Trigonal Na2TeF6 from first principles

This crystal was modelled from Li2TeF6 (P-31m; itself a constructed crystal) by replacing Li by Na.

Method
HSE06: hybrid DFT (our DFT code), gave the structure
r2SCAN: meta-GGA DFT (our DFT code), relaxed for itself
RPA@r2SCAN: random-phase approximation (VASP), at the HSE06 geometry

Computing times, on virtual CPUs of a shared AMD EPYC server
Method | k-points | One run
HSE06 (our DFT code) | 6×6×6 | 35 s on 4 CPUs
r2SCAN (our DFT code) | 6×6×6 | 25 s on 1 CPU
rSCAN (GPAW) | 6×6×6 | not given
TASK (VASP) | 6×6×6 | not given
DD-RSH-CAM (our DFT code) | 4×4×3 | 39 s on 1 CPU
RPA@r2SCAN (VASP) | n/a | not given
HSE06+BSE (VASP) | 7×7×7 | not given
One run is the wall time to compute the 9-atom cell from scratch, at fixed geometry with those k-points, plus any analysis of its bands, orbitals and charges, which differs between methods. One run of DD-RSH-CAM (our DFT code) leaves out the run for its permittivity. The time of a method with +BSE in its name includes its semilocal bands and screening, but not the run whose gap it borrows. The RPA's time for a cell covers about twenty starts of its program, on the primitive cell and several k-meshes, which count as one run.

Spin-orbit coupling is left out of the properties listed below, though the crystal holds Te. The RPA's numerical error is about 5 meV per atom in a crystal with a clear gap and 15 in one without, or at times three times that, so it doesn't resolve smaller differences.

Structure
Trigonal, P-31m (No. 162), with a = 5.596 Å, c = 4.899 Å
Na 2c (1/3, 2/3, 0)
F 6k (0, 0.3043, 0.256)
Te 1b (0, 0, 1/2)

Na has 6 F at 2.32 Å; Te has 6 F at 2.08 Å.

Properties
Property | HSE06 | r2SCAN | RPA@r2SCAN
Band gap (eV) | 5.42 | 4.50 | n/a
Formation energy (eV/atom) | −2.439 | −2.551 | −2.463
Volume per atom (Å³) | 14.76 | 14.36 | n/a
Harmonic-mean electron mass (m_e) | n/a | 1.207 | n/a

In HSE06 the gap is nearly direct. The hybrid DD-RSH-CAM in our DFT code disagrees on the band gap, giving 8.13 eV. TASK in the program VASP disagrees on the harmonic-mean electron mass, giving 1.794 m_e. Excitons were added by the Bethe-Salpeter equation (HSE06+BSE, in VASP), on r2SCAN bands moved rigidly to the gap of HSE06. In tests, such excitons' binding energies lay 10 to 90% above those of published calculations. The ions are held still. In a polar crystal their screening weakens the real binding, at times severalfold if it is well under 1 eV. The equation's k-mesh and limited bands can put its refractive index 5% off, or 10% near the absorption edge. HSE06's gap is often 1 to 3 eV too narrow in a wide-gap crystal, and about 1 eV in a thin film, which puts the excitons too low by as much, and an index up to 15% too high. In HSE06+BSE, the lowest direct exciton's binding energy is 1.71 eV, the lowest bright exciton's energy is 3.73 eV and the mean refractive index at 589 nm is 1.69. The binding energy counts from the smallest direct gap, and that exciton is bright. The cohesive energies that follow leave out zero-point motion and spin-orbit coupling. Auxiliary-field quantum Monte Carlo (AFQMC, in our DFT code with VASP) gives a cohesive energy of 3.55 ± 0.09 eV/atom at the HSE06 geometry, while PBEsol gives 3.90, r2SCAN gives 3.60, Hartree-Fock gives 2.10 and the RPA on Hartree-Fock's orbitals gives 3.25.

Stability
At 0 K, HSE06 finds it unstable, with imaginary vibration at the zone centre (down to 72i cm⁻¹).